Relaxed structures from a DFT study of gaseous W(PF3)2; name: bis(trifluorophosphine)tungsten

They can include metastable forms and fragments. An ion may have rearranged or come apart. Learned potentials proposed many of the starting structures.

The neutral form of W(PF3)2 (6 F, 2 P and 1 W atoms, triplet), relaxed in ωB97X-D3(BJ):
9
pbc="F F F"
W 0.631 0.509 -1.731
F -1.419 1.698 0.543
P 0.089 1.402 0.215
F 0.641 2.841 0.578
F 0.453 0.746 1.598
F 1.06 -1.937 0.424
P 0.049 -1.292 -0.592
F -1.215 -1.345 0.344
F -0.289 -2.622 -1.381

The cation of W(PF3)2 (6 F, 2 P and 1 W atoms, charge +1, quartet), relaxed in ωB97X-D3(BJ):
9
pbc="F F F"
W 0.64 0.477 -1.656
F -1.246 1.416 0.865
P 0.197 1.537 0.341
F 0.402 3.062 0.458
F 1.03 1.053 1.541
F 0.673 -1.867 0.645
P -0.086 -1.454 -0.63
F -1.551 -1.438 -0.156
F -0.06 -2.787 -1.407

The anion of W(PF3)2 (6 F, 2 P and 1 W atoms, charge -1, doublet), relaxed in ωB97X-D3(BJ):
9
pbc="F F F"
W 0.888 -1.548 -0.535
F 1.177 1.354 1.114
P 0.836 -0.218 1.17
F 1.801 -0.475 2.448
F -0.464 0.026 2.089
F -0.341 1.375 -1.603
P -0.603 -0.187 -1.31
F -1.274 -0.44 -2.765
F -2.019 0.112 -0.607
